Relaxed surfaces of WMoHf4Te4 (Cmmm)

Miller indices refer to the conventional cell with roughly a = 5.1 Å, b = 17.9 Å, c = 5.1 Å. A slab's termination, or an adsorbate's site, needn't be the most stable one. Unless it was free, the lattice is the bulk crystal's, which may come from another functional.

A (010) slab (8 Hf, 2 Mo, 8 Te and 2 W atoms), relaxed in r2SCAN+rVV10:
20
Lattice="5.0896 0 0 0 5.0897 0 0 0 29.8537" pbc="T T F"
Te 0 0 7.485
Te 2.545 2.545 7.484
Hf 2.545 0 8.916
Hf 0 2.545 8.916
W 0 0 10.436
Mo 2.545 2.545 10.435
Hf 2.545 0 11.965
Hf 0 2.545 11.964
Te 0 0 13.386
Te 2.545 2.545 13.384
Te 2.545 0 16.47
Te 0 2.545 16.468
Hf 0 0 17.889
Hf 2.545 2.545 17.889
Mo 2.545 0 19.419
W 0 2.545 19.417
Hf 0 0 20.937
Hf 2.545 2.545 20.937
Te 2.545 0 22.37
Te 0 2.545 22.369
